Relaxed structures from a DFT study of the aqueous cleavage of the Sn-O bond of Sn(OH)3-OSn(OH)3 (a cluster model of SnO2) by oxalic acid; 3 further explicit waters

They can include metastable forms and fragments. Learned potentials proposed many of the starting structures.

The reactants' complex (2 C, 14 H, 14 O and 2 Sn atoms, singlet), relaxed in B3LYP-D4 in a continuum of water:
32
pbc="F F F"
O 1.183 1.72 1.868
Sn 1.376 1.824 -0.169
O 2.879 0.522 -0.117
O 1.557 1.836 -2.345
O -0.422 0.911 -0.484
Sn -1.183 -0.792 -1.676
O -2.939 0.144 -1.594
O -2.031 -2.179 -2.878
O -0.638 -2.046 -0.211
O -1.96 -2.625 1.847
C -1.893 -1.724 2.79
O -2.366 -1.873 3.904
C -1.222 -0.398 2.405
O -1.857 0.441 1.775
O 0.01 -0.288 2.797
O 0.326 -0.294 -2.92
O 1.494 3.794 -0.353
O 1.814 -1.816 0.875
H 0.826 2.538 2.252
H 3.273 0.383 -0.994
H 1.167 2.621 -2.769
H -2.872 0.981 -1.109
H -1.427 -2.92 -3.038
H 0.474 0.592 2.43
H 2.263 -1.014 0.515
H 1.079 1.01 -2.726
H 0.292 -1.905 0.126
H 0.231 -0.689 -3.802
H -1.451 -2.362 0.968
H 1.438 4.227 0.516
H 1.524 -1.55 1.762
H -0.945 0.931 0.355

The products' complex (2 C, 14 H, 14 O and 2 Sn atoms, singlet), relaxed in B3LYP-D4 in a continuum of water:
32
pbc="F F F"
O 2.324 -0.287 2.251
Sn 2.086 1.211 0.601
O 0.238 1.547 1.354
O 2.035 2.577 -0.877
O 3.685 1.974 1.509
Sn -1.575 -1.344 -0.796
O -1.73 0.727 -0.101
O -3.073 -0.814 -2.009
O -1.219 -3.249 -1.317
O -2.762 -1.839 0.91
C -2.142 -1.903 2.044
O -2.661 -2.145 3.125
C -0.604 -1.639 1.952
O 0.082 -1.562 2.973
O -0.14 -1.501 0.763
O 0.023 -0.561 -1.967
O 2.252 -0.367 -0.636
O -0.18 1.979 -2.641
H 1.51 -0.789 2.552
H 0.092 2.506 1.429
H -1.02 2.376 -2.36
H -2.553 0.918 0.38
H -3.422 -1.587 -2.483
H 2.737 0.083 3.05
H -0.958 1.047 0.488
H 1.284 2.412 -1.483
H 0.915 -0.547 -1.477
H -0.115 0.383 -2.282
H -1.383 -3.391 -2.263
H 2.368 -1.198 -0.145
H -0.082 2.215 -3.577
H 3.988 2.767 1.035

An intermediate (2 C, 14 H, 14 O and 2 Sn atoms, singlet), relaxed in B3LYP-D4 in a continuum of water:
32
pbc="F F F"
O -1.868 1.266 1.819
Sn -1.637 1.417 -0.326
O -0.827 1.466 -2.332
O -3.254 0.311 -0.765
O -0.53 -0.348 -0.178
Sn 1.089 -1.024 1.06
O 2.014 0.653 0.3
O 0.024 -0.203 2.596
O 0.2 2.43 0.215
O 1.716 -2.163 -0.637
C 1.19 -3.337 -0.771
O 1.446 -4.123 -1.674
C 0.152 -3.727 0.337
O -0.404 -4.818 0.297
O -0.044 -2.826 1.244
O 2.604 -1.626 2.247
O -2.383 3.272 -0.467
O 1.661 0.839 -2.398
H -2.722 0.889 2.094
H 0.17 1.211 -2.4
H -3.958 0.861 -1.147
H 1.895 0.726 -1.442
H 0.588 0.161 3.297
H 2.874 0.836 0.711
H -1.114 0.67 2.228
H 1.796 -0.034 -2.799
H 1.014 1.809 0.308
H 3.273 -2.107 1.734
H 0.138 2.959 1.028
H -3.351 3.247 -0.549
H -0.942 2.317 -2.79
H -0.806 -1.002 -0.84

An intermediate (2 C, 14 H, 14 O and 2 Sn atoms, singlet), relaxed in B3LYP-D4 in a continuum of water:
32
pbc="F F F"
O 0.437 -1.071 2.822
Sn -0.753 -1.645 1.299
O -2.149 -0.188 2.247
O 0.595 -2.992 0.583
O -0.473 -0.28 -0.115
Sn 0.188 1.618 0.046
O 1.087 3.406 0.083
O 1.921 0.861 -1.041
O -1.462 2.059 1.173
O -2.226 1.925 -3.455
C -1.287 1.461 -2.817
O -0.766 2.036 -1.787
C -0.661 0.141 -3.358
O -0.418 -0.838 -2.531
O -0.45 0.049 -4.558
O 1.38 1.161 1.848
O -2.359 -2.816 1.36
O 2.542 -1.621 -0.704
H 1.085 0.32 2.333
H -3.086 -0.379 2.073
H -0.508 -0.623 -1.505
H 0.654 4.016 -0.535
H 2.734 1.373 -0.895
H 2.151 -0.128 -0.905
H 1.158 -1.708 2.958
H 0.178 -3.692 0.054
H -1.325 2.829 1.748
H 1.384 1.881 2.502
H -1.966 0.755 1.894
H -2.142 -3.7 1.019
H 1.82 -2.16 -0.279
H 2.715 -2.047 -1.558

An intermediate (2 C, 14 H, 14 O and 2 Sn atoms, singlet), relaxed in B3LYP-D4 in a continuum of water:
32
pbc="F F F"
O 0.622 -1.062 2.813
Sn -0.644 -1.758 1.42
O -2.009 -0.31 2.363
O 0.71 -2.993 0.568
O -0.512 -0.329 -0.029
Sn 0.109 1.667 0.046
O 0.913 3.495 0.109
O 1.853 0.921 -0.984
O -1.547 1.944 1.199
O -1.832 1.923 -3.751
C -1.064 1.446 -2.92
O -0.902 1.981 -1.745
C -0.265 0.17 -3.298
O -0.359 -0.827 -2.511
O 0.378 0.205 -4.358
O 1.304 1.255 1.841
O -2.207 -2.967 1.57
O 2.05 -1.6 -1.391
H 1.101 0.376 2.306
H -2.949 -0.546 2.283
H -0.519 -0.633 -1.01
H 0.553 4.052 -0.6
H 2.694 1.313 -0.693
H 1.981 -0.101 -1.068
H 1.408 -1.63 2.881
H 0.301 -3.783 0.178
H -1.47 2.73 1.763
H 1.229 1.953 2.514
H -1.902 0.632 1.972
H -1.994 -3.845 1.212
H 1.657 -2.12 -0.644
H 1.31 -1.559 -2.035
